Relaxed point defects in V5SiC2 (I4/mcm)

Each is one defect in a periodic cell, named by the atoms that it adds and removes. Nearby atoms may have rearranged, and its site needn't be the most stable one. Unless it was free, the lattice is the bulk crystal's, which may come from another functional.

O in place of one C atom (C19OSi10V50), relaxed in r2SCAN:
80
Lattice="8.5505 2.8502 -5.2182 -2.8502 8.5505 -5.2182 -2.8502 8.5505 5.2182" pbc="T T T"
V 3.743 10.512 -9.045
V 4.805 13.353 -9.046
V 6.591 7.662 -6.608
V 4.808 9.447 -6.607
V 1.955 10.512 -6.605
V 3.74 12.297 -6.608
V 5.693 5.698 -5.218
C 2.022 6.536 -5.218
C -0.826 7.714 -5.218
C 4.867 7.72 -5.218
V 2.852 8.554 -5.218
C 0.836 9.384 -5.218
C 3.682 10.572 -5.218
V -0.016 11.389 -5.218
C 1.997 12.243 -5.218
C 4.87 13.417 -5.218
V 2.864 14.258 -5.218
C 0.835 15.088 -5.218
C 3.694 16.274 -5.218
C 2.019 17.94 -5.218
V 4.804 3.752 -3.821
V 1.961 4.81 -3.822
V -1.951 6.595 -3.827
V 3.744 6.597 -3.828
V 0.903 7.657 -3.822
V 6.591 7.662 -3.828
V -0.888 9.438 -3.827
V 4.808 9.447 -3.83
V 1.955 10.512 -3.832
V -2.008 12.24 -3.797
V 3.74 12.297 -3.829
V 0.917 13.38 -3.811
V -0.872 15.173 -3.809
V 1.968 16.22 -3.828
Si 2.851 2.852 -2.605
Si 0.005 5.702 -2.604
Si 5.705 5.706 -2.608
Si -2.848 8.549 -2.606
Si 2.856 8.561 -2.61
Si 0.001 11.402 -2.613
Si -2.845 14.252 -2.614
Si 2.855 14.257 -2.61
Si 0.006 17.112 -2.608
V 0.842 3.69 -1.421
V 3.767 4.829 -1.407
V 1.978 6.623 -1.409
V -0.891 7.657 -1.387
V 4.819 7.67 -1.39
V 0.893 9.441 -1.39
V -1.955 10.507 -1.395
V 3.743 10.512 -1.391
V -3.739 12.294 -1.396
V 1.954 12.302 -1.397
V -0.889 13.361 -1.396
V 4.805 13.353 -1.391
V 0.894 15.147 -1.391
V -1.947 16.207 -1.396
C 0.83 1.997 0
C -0.852 3.676 0
O 1.929 4.776 0
V -0.01 5.684 0
C -2.015 6.537 0
C 0.841 7.698 0
V -2.849 8.554 0
V 2.855 8.566 0
C -0.828 9.385 0
C 2.013 10.574 0
V 0.001 11.403 0
C -2.014 12.234 0
C 3.678 12.231 0
C 0.831 13.421 0
V -2.842 14.252 0
V -5.699 17.094 0
V -0.891 7.657 1.387
V 0.893 9.441 1.39
V -1.955 10.507 1.395
V -3.739 12.294 1.396
Si -2.848 8.549 2.606
V -1.951 6.595 3.827
V -0.888 9.438 3.827

Cu in place of one V atom (C20CuSi10V49), relaxed in r2SCAN:
80
Lattice="8.5505 2.8502 -5.2182 -2.8502 8.5505 -5.2182 -2.8502 8.5505 5.2182" pbc="T T T"
V 3.745 10.51 -9.046
V 6.576 7.666 -6.632
V 4.8 9.455 -6.611
V 1.949 10.511 -6.608
V 3.743 12.294 -6.619
V 5.686 5.7 -5.224
C 2.021 6.538 -5.21
C -0.828 7.71 -5.221
C 4.862 7.727 -5.218
V 2.848 8.555 -5.218
C 0.835 9.388 -5.222
C 3.681 10.572 -5.222
V -0.023 11.408 -5.214
V 5.7 11.398 -5.221
C 2.004 12.233 -5.222
C 4.865 13.416 -5.216
V 2.848 14.251 -5.225
C 0.834 15.084 -5.228
C 3.684 16.265 -5.224
C 2.016 17.932 -5.22
V 7.66 4.808 -3.86
V 6.595 7.662 -3.852
V -0.89 9.443 -3.854
V 4.807 3.742 -3.826
V 1.962 4.812 -3.818
V -1.956 6.593 -3.829
V 3.747 6.597 -3.822
V 0.89 7.654 -3.829
V 4.807 9.443 -3.832
V 1.953 10.514 -3.827
V 3.74 12.293 -3.836
V 0.895 13.361 -3.84
V -0.887 15.148 -3.838
V 1.954 16.207 -3.83
Cu -1.939 12.312 -3.523
Si 2.844 2.853 -2.604
Si 0.003 5.694 -2.605
Si 5.71 5.705 -2.618
Si -2.843 8.557 -2.618
Si 2.849 8.555 -2.613
Si 0.007 11.402 -2.607
Si 5.699 11.397 -2.62
Si 2.845 14.249 -2.617
Si -2.846 14.258 -2.608
Si -0.001 17.104 -2.612
V 3.749 4.815 -1.404
V 1.963 6.598 -1.404
V -0.89 7.647 -1.391
V 4.804 7.658 -1.399
V 0.899 9.442 -1.392
V -1.956 10.497 -1.373
V 3.747 10.507 -1.392
V -3.752 12.291 -1.376
V 1.958 12.301 -1.389
V 4.814 13.366 -1.403
V 0.899 15.152 -1.388
V -1.949 16.203 -1.391
V 0.893 3.744 -1.33
V -0.862 13.386 -1.347
C 0.843 1.945 -0.071
C -0.904 3.694 -0.072
C 2.008 4.86 0.006
V 0.006 5.679 0.004
C -2.016 6.536 -0.006
C 0.833 7.705 -0.001
V 2.852 8.55 -0.004
C -0.834 9.381 -0.003
C 2.02 10.569 0.002
V 0.003 11.397 0
V 5.698 11.384 -0.009
C -2.008 12.24 -0.004
C 3.687 12.237 -0.002
C 0.835 13.418 0.006
V -2.849 14.25 -0.002
V -0.887 7.651 1.39
V 0.892 9.445 1.39
V -1.958 10.508 1.387
V -3.744 12.293 1.387
V -1.957 6.597 3.822
V -0.884 9.423 3.807

Cu in place of one Si atom (C20CuSi9V50), relaxed in r2SCAN:
80
Lattice="8.5505 2.8502 -5.2182 -2.8502 8.5505 -5.2182 -2.8502 8.5505 5.2182" pbc="T T T"
V 3.726 10.499 -9.053
V 6.594 7.658 -6.61
V 4.798 9.427 -6.602
V 1.958 10.507 -6.61
V 3.726 12.303 -6.602
V 5.701 5.703 -5.218
C 2.014 6.531 -5.218
C -0.841 7.712 -5.208
C 4.866 7.718 -5.219
V 2.849 8.548 -5.218
V -2.85 8.55 -5.21
C 0.835 9.381 -5.217
C 3.689 10.562 -5.23
V 0.003 11.4 -5.218
C 2.017 12.235 -5.219
C 4.861 13.411 -5.23
V 2.847 14.252 -5.218
C 0.831 15.087 -5.218
C 3.681 16.266 -5.217
C 2.011 17.942 -5.208
V 4.808 3.744 -3.828
V 1.957 4.806 -3.827
V 7.648 4.824 -3.835
V -1.948 6.576 -3.835
V 3.743 6.595 -3.827
V 0.892 7.657 -3.828
V 6.591 7.66 -3.828
V 4.806 9.445 -3.827
V -0.876 9.453 -3.835
V 1.959 10.51 -3.828
V -1.956 12.293 -3.828
V 3.745 12.295 -3.827
V 0.894 13.358 -3.827
V -0.894 15.144 -3.827
V 1.956 16.209 -3.828
Si 2.85 2.849 -2.609
Si 0 5.699 -2.609
Si 5.7 5.702 -2.609
Cu -2.85 8.55 -2.609
Si 2.85 8.552 -2.609
Si 0.002 11.401 -2.609
Si -2.851 14.251 -2.609
Si 2.851 14.251 -2.609
Si -0.002 17.1 -2.609
V 0.895 3.742 -1.389
V 3.744 4.81 -1.39
V 1.957 6.591 -1.39
V -0.876 7.648 -1.384
V 4.806 7.659 -1.389
V 0.892 9.444 -1.391
V -1.947 10.524 -1.384
V 3.744 10.508 -1.392
V -3.744 12.293 -1.391
V 1.959 12.295 -1.389
V -0.891 13.357 -1.39
V 4.808 13.357 -1.392
V 0.891 15.144 -1.39
V -1.959 16.206 -1.389
C 0.839 2.01 0.011
C -0.831 3.685 0.001
C 2.019 4.864 0.001
V 0.003 5.699 0
C -2.011 6.54 -0.011
C 0.833 7.716 -0.001
V -2.85 8.55 -0.007
V 2.847 8.551 0
C -0.839 9.39 -0.011
C 2.015 10.57 0.001
V 0.001 11.403 0
C -2.016 12.233 -0.001
C 3.691 12.24 0.011
C 0.836 13.42 0.001
V -2.851 14.248 0
V -0.895 7.657 1.391
V 0.891 9.441 1.39
V -1.956 10.506 1.391
V -3.74 12.291 1.39
Si -2.85 8.55 2.609
V -1.958 6.594 3.826
V -0.894 9.443 3.826

Cu in place of one C atom (C19CuSi10V50), relaxed in r2SCAN:
80
Lattice="8.5505 2.8502 -5.2182 -2.8502 8.5505 -5.2182 -2.8502 8.5505 5.2182" pbc="T T T"
V 4.804 13.341 -9.056
V 3.747 10.512 -9.05
V 6.576 7.676 -6.612
V 4.805 9.458 -6.606
V 1.968 10.506 -6.61
V 3.761 12.304 -6.612
V 5.699 5.703 -5.217
C 2.021 6.535 -5.217
C -0.836 7.7 -5.217
C 4.866 7.726 -5.217
V 2.859 8.553 -5.217
C 0.854 9.357 -5.217
C 3.683 10.582 -5.217
V 0.036 11.305 -5.217
C 2.021 12.224 -5.217
C 4.873 13.428 -5.217
V 2.859 14.253 -5.217
C 0.741 14.991 -5.217
C 3.68 16.265 -5.217
C 2.012 17.92 -5.217
V 4.813 3.748 -3.83
V 1.963 4.812 -3.828
V -1.959 6.583 -3.826
V 3.747 6.596 -3.823
V 0.902 7.652 -3.827
V 6.577 7.676 -3.822
V -0.88 9.419 -3.819
V 4.805 9.458 -3.828
V 1.968 10.505 -3.824
V -2.043 12.204 -3.774
V 3.761 12.304 -3.822
V 1.938 16.187 -3.823
V 1.042 13.326 -3.733
V -0.928 15.29 -3.733
Si 2.848 2.86 -2.588
Si 0.009 5.695 -2.589
Si 5.738 5.718 -2.627
Si -2.85 8.549 -2.612
Si 2.869 8.584 -2.624
Si -0.003 11.411 -2.628
Si -2.841 14.246 -2.627
Si 2.888 14.268 -2.589
Si 0.019 17.134 -2.592
V 3.892 4.776 -1.483
V 1.923 6.74 -1.483
V 0.807 3.653 -1.442
V 4.788 7.637 -1.393
V -0.904 7.669 -1.399
V 0.898 9.461 -1.392
V -1.946 10.504 -1.392
V 3.747 10.512 -1.384
V -3.737 12.3 -1.388
V 1.963 12.299 -1.386
V 4.804 13.341 -1.378
V -0.887 13.362 -1.387
V 0.896 15.147 -1.393
V -1.949 16.203 -1.389
C 0.853 1.989 0.001
C -0.853 3.703 0.001
Cu 2.12 4.97 0.001
V -0.098 5.741 0.001
C -2.05 6.561 0.001
C 0.817 7.719 0.001
V -2.851 8.57 0.001
V 2.85 8.555 0.001
C -0.818 9.39 0.001
C 2.021 10.566 0.001
V 0.011 11.401 0.001
C -2.007 12.234 0.001
C 3.683 12.225 0.001
C 0.841 13.42 0.001
V -2.85 14.251 0.001
V -5.695 17.082 0.001
V -0.904 7.669 1.401
V 0.898 9.461 1.394
V -1.946 10.504 1.395
V -3.737 12.3 1.39
Si -2.85 8.549 2.614
V -1.959 6.583 3.828
V -0.88 9.419 3.821

Li in place of one V atom (C20LiSi10V49), relaxed in r2SCAN:
80
Lattice="8.5505 2.8502 -5.2182 -2.8502 8.5505 -5.2182 -2.8502 8.5505 5.2182" pbc="T T T"
V 6.596 7.665 -6.611
V 4.811 9.446 -6.605
V 1.966 10.51 -6.611
V 3.748 12.295 -6.605
V 5.702 5.699 -5.217
C 2.022 6.538 -5.217
C -0.845 7.727 -5.217
C 4.87 7.72 -5.217
Li -2.846 8.553 -5.217
V 2.855 8.552 -5.217
C 0.84 9.389 -5.217
C 3.687 10.567 -5.217
V 0 11.404 -5.217
C 2.021 12.236 -5.217
C 4.868 13.419 -5.217
V 2.853 14.25 -5.217
C 0.84 15.084 -5.217
C 3.69 16.266 -5.217
C 2.028 17.95 -5.217
V 7.657 4.804 -3.852
V -1.95 6.6 -3.852
V -0.895 9.449 -3.851
V 0.901 19.056 -3.852
V 4.808 3.742 -3.83
V 1.959 4.81 -3.824
V 3.748 6.595 -3.824
V 0.899 7.662 -3.83
V 6.596 7.665 -3.824
V 4.811 9.447 -3.829
V 1.966 10.51 -3.823
V -1.957 12.298 -3.83
V 3.748 12.295 -3.829
V 0.896 13.358 -3.824
V -0.889 15.147 -3.824
V 1.963 16.207 -3.83
Si 2.849 2.847 -2.603
Si -0.002 5.707 -2.613
Si 5.709 5.697 -2.613
Si -2.847 8.552 -2.609
Si 2.858 8.558 -2.603
Si -0.002 11.397 -2.613
Si 2.859 14.248 -2.603
Si -2.852 14.257 -2.603
Si 0.008 17.108 -2.613
V 1.955 0.899 -1.365
V 0.893 3.748 -1.386
V 3.746 4.808 -1.392
V 1.961 6.596 -1.392
V -0.891 7.66 -1.387
V 4.813 7.656 -1.385
V 0.891 9.445 -1.392
V -1.955 10.508 -1.387
V 3.752 10.506 -1.363
V -3.739 12.29 -1.393
V 1.957 12.293 -1.385
V -0.891 13.36 -1.392
V 4.807 13.354 -1.364
V 0.897 15.145 -1.392
V -4.8 15.151 -1.364
V -1.951 16.213 -1.386
C 0.828 2.004 0.001
C -0.833 3.689 0.001
C 2.017 4.871 0.001
V 0.003 5.704 0.001
C -2.012 6.536 0.001
C 0.836 7.718 0.001
V -2.847 8.552 0.001
V 2.856 8.55 0.001
C -0.83 9.387 0.001
C 2.016 10.566 0.001
V 0.001 11.403 0.001
C -2.013 12.235 0.001
C 3.7 12.227 0.001
C 0.835 13.416 0.001
V -2.845 14.255 0.001
V -0.891 7.66 1.389
V 0.89 9.444 1.395
V -1.955 10.508 1.389
V -3.739 12.29 1.395
Si -2.847 8.552 2.611

Li in place of one Si atom (C20LiSi9V50), relaxed in r2SCAN:
80
Lattice="8.5505 2.8502 -5.2182 -2.8502 8.5505 -5.2182 -2.8502 8.5505 5.2182" pbc="T T T"
V 3.734 10.506 -9.059
V 4.806 13.367 -9.059
V 6.595 7.662 -6.61
V 4.805 9.435 -6.596
V 1.961 10.506 -6.61
V 3.735 12.296 -6.596
V 5.702 5.701 -5.218
C 2.014 6.533 -5.216
C -0.846 7.716 -5.208
C 4.865 7.717 -5.22
V 2.85 8.55 -5.218
C 0.836 9.383 -5.218
C 3.696 10.566 -5.229
V 0.001 11.399 -5.218
C 2.017 12.235 -5.22
C 4.866 13.405 -5.229
V 2.85 14.251 -5.218
C 0.833 15.086 -5.216
C 3.682 16.265 -5.218
C 2.015 17.947 -5.208
V 4.813 3.745 -3.827
V 1.957 4.806 -3.827
V -1.956 6.584 -3.84
V 3.744 6.595 -3.827
V 0.888 7.656 -3.827
V 6.591 7.659 -3.828
V -0.884 9.445 -3.84
V 4.805 9.442 -3.822
V 1.959 10.51 -3.828
V -1.955 12.288 -3.827
V 3.742 12.296 -3.822
V 0.894 13.357 -3.827
V -0.894 15.144 -3.827
V 1.955 16.213 -3.827
Si 2.854 2.851 -2.609
Si -0.002 5.702 -2.61
Si 5.703 5.699 -2.61
Si 2.846 8.55 -2.609
Li -2.85 8.55 -2.609
Si -0.001 11.398 -2.61
Si -2.849 14.247 -2.609
Si 2.849 14.255 -2.609
Si 0.001 17.103 -2.61
V 0.894 3.743 -1.39
V 3.744 4.811 -1.39
V 1.957 6.589 -1.39
V -0.885 7.655 -1.378
V 4.806 7.657 -1.39
V 0.889 9.445 -1.392
V -1.955 10.516 -1.378
V 3.74 10.507 -1.396
V -3.745 12.289 -1.392
V 1.957 12.295 -1.39
V -0.889 13.357 -1.39
V 4.807 13.361 -1.396
V 0.889 15.144 -1.39
V -1.957 16.207 -1.39
C 0.835 2.004 0.01
C -0.832 3.686 0
C 2.017 4.865 0.002
V 0 5.7 0
C -2.016 6.546 -0.01
C 0.834 7.716 -0.001
V -2.85 8.55 0.014
V 2.849 8.552 0
C -0.845 9.385 -0.01
C 2.014 10.568 0
V 0.001 11.401 0
C -2.015 12.234 -0.001
C 3.697 12.235 0.01
C 0.836 13.418 0.002
V -2.852 14.25 0
V -0.891 7.655 1.396
V 0.892 9.441 1.39
V -1.955 10.509 1.396
V -3.74 12.292 1.39
Si -2.85 8.55 2.61
V -1.956 6.59 3.822
V -0.89 9.444 3.822
V -2.85 8.55 5.205

Li in place of one C atom (C19LiSi10V50), relaxed in r2SCAN:
80
Lattice="8.5505 2.8502 -5.2182 -2.8502 8.5505 -5.2182 -2.8502 8.5505 5.2182" pbc="T T T"
V 4.812 13.352 -9.053
V 3.745 10.51 -9.049
V 6.582 7.67 -6.612
V 4.806 9.456 -6.607
V 1.967 10.504 -6.609
V 3.757 12.302 -6.611
V 5.703 5.702 -5.217
C 2.019 6.536 -5.217
C -0.837 7.702 -5.217
C 4.868 7.725 -5.217
V 2.857 8.552 -5.217
C 0.849 9.364 -5.217
C 3.685 10.578 -5.217
V 0.024 11.331 -5.217
C 2.003 12.228 -5.217
C 4.871 13.426 -5.217
V 2.853 14.253 -5.217
C 0.708 14.957 -5.217
C 3.68 16.262 -5.217
C 2.01 17.922 -5.217
V 4.813 3.745 -3.831
V 1.964 4.812 -3.822
V -1.962 6.582 -3.826
V 3.748 6.596 -3.828
V 0.898 7.652 -3.829
V 6.582 7.67 -3.822
V -0.884 9.425 -3.82
V 4.806 9.456 -3.827
V 1.967 10.504 -3.825
V -2.01 12.238 -3.79
V 3.757 12.302 -3.824
V 1.938 16.188 -3.826
V 1.012 13.332 -3.75
V -0.921 15.26 -3.75
Si 2.85 2.862 -2.585
Si 0.011 5.697 -2.586
Si 5.727 5.713 -2.622
Si -2.85 8.551 -2.611
Si 2.863 8.572 -2.618
Si -0.001 11.413 -2.631
Si -2.839 14.247 -2.63
Si 2.877 14.263 -2.594
Si 0.013 17.122 -2.598
V 3.862 4.782 -1.467
V 1.93 6.709 -1.467
V 0.84 3.687 -1.426
V 4.789 7.637 -1.39
V -0.902 7.668 -1.396
V 0.895 9.456 -1.391
V -1.947 10.509 -1.392
V 3.745 10.51 -1.385
V -3.738 12.299 -1.388
V 1.963 12.296 -1.385
V -0.887 13.362 -1.394
V 4.811 13.351 -1.381
V 0.898 15.147 -1.388
V -1.953 16.203 -1.388
C 0.858 2.003 0.001
C -0.841 3.708 0.001
Li 2.162 5.012 0.001
V -0.073 5.726 0.001
C -2.043 6.554 0.001
C 0.823 7.7 0.001
V 2.849 8.549 0.001
V -2.85 8.567 0.001
C -0.822 9.391 0.001
C 2.018 10.564 0.001
V 0.01 11.402 0.001
C -2.007 12.236 0.001
C 3.687 12.228 0.001
C 0.842 13.419 0.001
V -2.85 14.251 0.001
V -5.695 17.089 0.001
V -0.903 7.668 1.398
V 0.895 9.456 1.394
V -1.947 10.509 1.394
V -3.738 12.299 1.39
Si -2.85 8.551 2.614
V -1.961 6.582 3.829
V -0.884 9.425 3.822

Au in place of one V atom (AuC20Si10V49), relaxed in r2SCAN:
80
Lattice="8.5505 2.8502 -5.2182 -2.8502 8.5505 -5.2182 -2.8502 8.5505 5.2182" pbc="T T T"
V 3.746 10.504 -9.044
V 6.566 7.674 -6.643
V 4.797 9.458 -6.612
V 1.954 10.513 -6.614
V 3.744 12.294 -6.625
V 5.683 5.701 -5.224
C 2.023 6.549 -5.199
C -0.827 7.712 -5.218
C 4.864 7.731 -5.216
V 2.851 8.561 -5.215
C 0.837 9.394 -5.225
C 3.682 10.574 -5.223
V -0.026 11.411 -5.224
V 5.699 11.393 -5.219
C 2.004 12.233 -5.23
C 4.865 13.415 -5.212
V 2.844 14.249 -5.224
C 0.836 15.088 -5.227
C 3.678 16.269 -5.213
C 2.013 17.929 -5.218
V 7.616 4.762 -3.876
V 6.59 7.669 -3.857
V -0.884 9.438 -3.86
V 4.806 3.74 -3.822
V 1.962 4.814 -3.813
V -1.957 6.594 -3.828
V 3.749 6.6 -3.818
V 0.886 7.662 -3.826
V 4.81 9.439 -3.832
V 1.96 10.512 -3.834
V 3.739 12.293 -3.84
V 0.902 13.362 -3.849
V -0.886 15.158 -3.844
V 1.954 16.207 -3.829
Au -1.982 12.27 -3.418
Si 2.848 2.85 -2.608
Si 0 5.699 -2.609
Si 5.709 5.707 -2.62
Si -2.841 8.554 -2.619
Si 2.85 8.558 -2.615
Si 0.074 11.377 -2.575
Si 5.698 11.395 -2.623
Si -2.87 14.325 -2.576
Si 2.842 14.25 -2.621
Si 0.002 17.103 -2.611
V 0.884 3.734 -1.357
V 3.753 4.813 -1.413
V 1.961 6.603 -1.414
V -0.889 7.645 -1.393
V 4.798 7.657 -1.399
V 0.906 9.432 -1.383
V 3.75 10.505 -1.392
V 1.97 12.306 -1.382
V 4.811 13.365 -1.415
V 0.901 15.156 -1.383
V -1.94 16.215 -1.383
V -1.959 10.471 -1.338
V -3.777 12.288 -1.339
V -0.832 13.417 -1.31
C 0.841 1.917 -0.124
C -0.929 3.692 -0.124
C 2.047 4.898 -0.087
V 0.008 5.676 -0.006
C -2.014 6.535 -0.009
C 0.834 7.704 -0.006
V 2.853 8.549 -0.004
C -0.83 9.376 0.007
C 2.025 10.567 0.009
V 0.008 11.395 0.006
V 5.695 11.377 -0.011
C -2.002 12.246 0.003
C 3.677 12.223 -0.02
C 0.843 13.418 0.014
V -2.851 14.255 0.004
V -0.891 7.657 1.383
V 0.896 9.444 1.39
V -1.96 10.51 1.393
V -3.742 12.291 1.393
V -1.97 6.6 3.829
V -0.875 9.415 3.797

Au in place of one Si atom (AuC20Si9V50), relaxed in r2SCAN:
80
Lattice="8.5505 2.8502 -5.2182 -2.8502 8.5505 -5.2182 -2.8502 8.5505 5.2182" pbc="T T T"
V 6.595 7.656 -6.605
V 4.779 9.376 -6.563
V 1.957 10.511 -6.605
V 3.677 12.326 -6.563
V 5.699 5.71 -5.223
C 2.017 6.529 -5.217
C -0.832 7.706 -5.218
C 4.866 7.712 -5.209
V 2.847 8.542 -5.212
C 0.845 9.383 -5.223
C 3.687 10.555 -5.219
V 0.011 11.407 -5.223
C 2.013 12.24 -5.208
C 4.857 13.419 -5.219
V 2.843 14.258 -5.212
C 0.83 15.088 -5.217
C 3.684 16.26 -5.224
C 2.008 17.938 -5.217
V 7.631 4.878 -3.873
V -1.924 6.527 -3.873
V -0.822 9.476 -3.872
V 0.827 19.03 -3.872
V 4.805 3.745 -3.831
V 1.962 4.809 -3.822
V 3.745 6.595 -3.822
V 0.902 7.659 -3.831
V 6.593 7.664 -3.824
V 4.809 9.444 -3.816
V 1.965 10.513 -3.823
V -1.953 12.301 -3.831
V 3.746 12.297 -3.816
V 0.896 13.361 -3.822
V -0.89 15.144 -3.822
V 1.96 16.205 -3.831
Si 2.854 2.853 -2.608
Si 0.008 5.697 -2.609
Si 5.699 5.707 -2.608
Au -2.847 8.552 -2.607
Si 2.852 8.551 -2.607
Si 0.009 11.407 -2.608
Si -2.846 14.252 -2.608
Si 2.852 14.254 -2.607
Si -0.002 17.098 -2.608
V 0.9 3.743 -1.392
V 3.743 4.814 -1.39
V 1.963 6.589 -1.391
V 4.806 7.661 -1.391
V 0.9 9.444 -1.387
V 3.745 10.51 -1.402
V -3.738 12.299 -1.387
V 1.962 12.3 -1.391
V -0.884 13.363 -1.391
V 4.811 13.361 -1.402
V 0.891 15.142 -1.39
V -1.956 16.205 -1.391
V -0.821 7.628 -1.344
V -1.923 10.578 -1.344
C 0.849 2.017 0.001
C -0.827 3.694 -0.005
C 2.026 4.866 0
V 0.014 5.696 0.006
C -2 6.536 -0.001
C 0.843 7.715 0.01
V 2.846 8.548 -0.004
V -2.847 8.552 0.026
C -0.831 9.399 0
C 2.011 10.571 -0.005
V 0.009 11.413 0.006
C -2.01 12.243 0.01
C 3.688 12.248 0.001
C 0.839 13.425 0
V -2.843 14.245 -0.005
V -0.89 7.658 1.402
V 0.892 9.442 1.395
V -1.953 10.509 1.402
V -3.737 12.291 1.395
Si -2.847 8.552 2.611
V -1.954 6.594 3.816
V -0.889 9.444 3.817
V -2.847 8.552 5.196

Au in place of one C atom (AuC19Si10V50), relaxed in r2SCAN:
80
Lattice="8.5505 2.8502 -5.2182 -2.8502 8.5505 -5.2182 -2.8502 8.5505 5.2182" pbc="T T T"
V 3.747 10.516 -9.05
V 4.782 13.31 -9.059
Si 5.7 11.394 -7.83
V 6.561 7.688 -6.615
V 4.8 9.467 -6.604
V 1.971 10.505 -6.612
V 3.769 12.308 -6.615
V 5.685 5.702 -5.217
C 2.03 6.531 -5.217
C -0.83 7.692 -5.217
C 4.86 7.728 -5.217
V 2.864 8.552 -5.217
C 0.867 9.329 -5.217
C 3.678 10.591 -5.217
V 0.059 11.228 -5.217
C 2.04 12.218 -5.217
C 4.88 13.43 -5.217
V 2.879 14.257 -5.217
C 0.828 15.078 -5.218
C 3.691 16.273 -5.217
C 2.018 17.922 -5.217
V 2.856 19.916 -5.217
V 4.808 3.754 -3.827
V 1.963 4.811 -3.835
V -1.95 6.585 -3.824
V 3.746 6.598 -3.819
V 0.911 7.646 -3.823
V 6.561 7.688 -3.82
V -0.873 9.397 -3.813
V 4.8 9.467 -3.83
V 1.971 10.505 -3.823
V 3.77 12.308 -3.819
V 1.952 16.201 -3.817
V -2.135 12.109 -3.739
V 1.112 13.322 -3.704
V -0.933 15.364 -3.704
Si 2.84 2.864 -2.58
Si 0.013 5.689 -2.58
Si 5.758 5.731 -2.638
Si 2.883 8.607 -2.634
Si -0.01 11.414 -2.636
Si 5.7 11.394 -2.604
Si -2.836 14.24 -2.636
Si 2.908 14.282 -2.578
Si 0.032 17.157 -2.582
V 0.715 3.559 -1.477
V 3.962 4.772 -1.512
V 1.918 6.813 -1.513
V -0.909 7.676 -1.404
V 4.803 7.651 -1.4
V 0.902 9.473 -1.394
V -1.943 10.495 -1.393
V 3.747 10.516 -1.384
V -3.733 12.302 -1.387
V 1.958 12.304 -1.389
V 4.782 13.31 -1.375
V -0.888 13.362 -1.381
V 0.896 15.148 -1.397
V -1.939 16.197 -1.392
C 0.842 1.945 0.001
C -0.892 3.692 0.001
Au 2.084 4.937 0.001
V -0.172 5.771 0.001
C -2.076 6.58 0.001
C 0.809 7.744 0.001
V -2.855 8.579 0.001
V 2.853 8.578 0.001
C -0.811 9.39 0.001
C 2.019 10.575 0.001
V 0.012 11.402 0.001
C -2.005 12.231 0.001
C 3.666 12.211 0.001
C 0.835 13.423 0.001
V -2.845 14.25 0.001
V -0.909 7.676 1.406
V 0.902 9.473 1.397
V -1.943 10.495 1.396
V -3.733 12.302 1.389
V -1.95 6.585 3.827
V -0.873 9.397 3.815

Rh in place of one V atom (C20RhSi10V49), relaxed in r2SCAN:
80
Lattice="8.5505 2.8502 -5.2182 -2.8502 8.5505 -5.2182 -2.8502 8.5505 5.2182" pbc="T T T"
V 4.819 13.368 -9.053
V 3.749 10.514 -9.045
V 6.575 7.673 -6.63
V 4.803 9.453 -6.61
V 1.96 10.509 -6.614
V 3.746 12.296 -6.615
V 5.689 5.701 -5.218
C 2.022 6.54 -5.21
C -0.825 7.713 -5.221
C 4.865 7.726 -5.218
V 2.849 8.559 -5.215
C 0.836 9.389 -5.224
C 3.682 10.572 -5.218
V -0.007 11.403 -5.221
C 2.012 12.238 -5.224
C 4.866 13.414 -5.213
V 2.85 14.253 -5.222
C 0.84 15.092 -5.226
C 3.688 16.267 -5.219
C 2.02 17.934 -5.218
V 2.851 19.939 -5.221
V 4.81 3.745 -3.823
V 1.963 4.812 -3.816
V -1.952 6.597 -3.83
V 3.748 6.6 -3.821
V 0.891 7.658 -3.827
V 6.595 7.662 -3.847
V -0.889 9.444 -3.849
V 4.812 9.441 -3.829
V 1.947 10.515 -3.824
V 3.742 12.293 -3.831
V 0.909 13.369 -3.839
V -0.878 15.161 -3.839
V 1.961 16.212 -3.827
Rh -1.947 12.299 -3.599
Si 2.849 2.853 -2.603
Si 0.005 5.697 -2.604
Si 5.706 5.706 -2.613
Si -2.843 8.553 -2.611
Si 2.852 8.56 -2.613
Si 0.01 11.403 -2.596
Si -2.843 14.258 -2.599
Si 2.85 14.253 -2.613
Si 0.006 17.105 -2.611
V 3.754 4.813 -1.403
V 1.963 6.605 -1.406
V -0.888 7.654 -1.394
V 4.805 7.662 -1.395
V 0.901 9.443 -1.387
V -1.967 10.495 -1.362
V 3.751 10.511 -1.389
V -3.752 12.28 -1.363
V 1.962 12.302 -1.389
V 4.809 13.359 -1.395
V 0.897 15.15 -1.385
V -1.946 16.206 -1.394
V 0.893 3.742 -1.327
V -0.861 13.386 -1.346
C 0.841 1.951 -0.085
C -0.897 3.689 -0.081
C 2.035 4.886 -0.015
V 0.003 5.694 -0.002
C -2.013 6.534 -0.005
C 0.84 7.713 -0.004
V -2.847 8.544 0.003
V 2.857 8.554 -0.004
C -0.832 9.381 0
C 2.024 10.571 0.003
V 0.006 11.399 0.002
C -2.007 12.239 0.017
C 3.69 12.239 0.002
C 0.838 13.419 0.006
V -2.846 14.252 0
V -0.882 7.647 1.395
V 0.899 9.445 1.391
V -1.953 10.508 1.391
V -3.739 12.296 1.391
Si -2.847 8.547 2.602
V -1.956 6.596 3.825
V -0.875 9.422 3.807
